Relaxed structures from a DFT study of HexSH adsorbed on bare RuO2(110)

They can include metastable forms and reference structures, such as a clean host or a free molecule. Learned potentials proposed many of the starting structures, and made any amorphous part.

A slab (72 O and 36 Ru atoms, net moment 0.9 μB), relaxed in rev-vdW-DF2 with the first 36 atoms held:
108
Lattice="11.316 0 0 -4.1882 10.5124 0 0 0 33.1848" pbc="T T F"
O 0 0 5.028
O 8.732 1.752 5.028
O 6.148 3.503 5.028
O 3.564 5.256 5.028
O 0.981 7.008 5.028
O -1.603 8.76 5.028
O 2.38 0.729 6.264
Ru 4.365 0.876 6.264
Ru 10.023 0.876 6.264
O 6.351 1.023 6.264
O -0.203 2.481 6.264
Ru 1.782 2.628 6.264
Ru 7.439 2.628 6.264
O 3.768 2.775 6.264
O 8.528 4.234 6.264
Ru -0.802 4.38 6.264
Ru 4.856 4.38 6.264
O 1.184 4.526 6.264
O 5.944 5.985 6.264
Ru 2.273 6.132 6.264
Ru 7.93 6.132 6.264
O -1.4 6.279 6.264
O 3.361 7.737 6.264
Ru -0.312 7.884 6.264
Ru 5.346 7.884 6.264
O 7.331 8.031 6.264
O 0.777 9.489 6.264
Ru -2.895 9.636 6.264
Ru 2.762 9.636 6.264
O 4.747 9.783 6.264
O 0 0 7.499
O 8.732 1.752 7.499
O 6.148 3.503 7.499
O 3.564 5.256 7.499
O 0.981 7.008 7.499
O -1.603 8.76 7.499
O 4.366 0.876 8.158
O 1.783 2.628 8.158
O -0.801 4.38 8.158
O 7.93 6.133 8.158
O 5.346 7.885 8.158
O 2.762 9.636 8.158
Ru 5.659 0 9.373
O 1.981 0.139 9.43
O 6.752 1.613 9.431
Ru 3.075 1.752 9.373
O -0.603 1.892 9.431
O 4.168 3.366 9.431
Ru 0.491 3.505 9.373
O 8.129 3.644 9.431
O 1.584 5.117 9.431
Ru -2.093 5.257 9.373
O 5.545 5.396 9.431
O -1 6.87 9.431
Ru 6.639 7.009 9.373
O 2.961 7.148 9.431
O 7.732 8.622 9.431
Ru 4.055 8.761 9.373
O 0.377 8.9 9.431
O 5.148 10.374 9.431
Ru 0.001 0 9.457
Ru 8.733 1.753 9.458
Ru 6.149 3.505 9.457
Ru 3.565 5.257 9.458
Ru 0.981 7.009 9.457
Ru -1.603 8.761 9.458
O 4.367 0.877 10.601
O 1.783 2.629 10.601
O -0.801 4.381 10.601
O 7.931 6.133 10.601
O 5.347 7.885 10.601
O 2.763 9.637 10.601
O 0.001 0.001 11.391
O 8.733 1.753 11.392
O 6.149 3.506 11.391
O 3.566 5.258 11.391
O 0.981 7.01 11.391
O -1.603 8.762 11.391
Ru 4.367 0.877 12.478
Ru 1.783 2.63 12.478
Ru -0.801 4.381 12.478
Ru 7.931 6.134 12.478
Ru 5.347 7.886 12.478
Ru 2.763 9.638 12.478
O 2.398 0.755 12.627
O 6.336 1.001 12.627
O -0.186 2.506 12.627
O 3.753 2.752 12.627
O 8.546 4.259 12.627
O 1.169 4.505 12.627
O 5.962 6.011 12.627
O -1.415 6.257 12.627
O 3.378 7.763 12.627
O 7.316 8.009 12.627
O 0.794 9.515 12.627
O 4.733 9.761 12.627
Ru 10.027 0.877 12.7
Ru 7.44 2.63 12.7
Ru 4.858 4.381 12.7
Ru 2.272 6.135 12.7
Ru -0.31 7.885 12.7
Ru -2.896 9.639 12.7
O 0.002 0.002 13.798
O 8.733 1.754 13.791
O 6.149 3.506 13.798
O 3.565 5.258 13.791
O 0.981 7.01 13.798
O -1.603 8.762 13.791
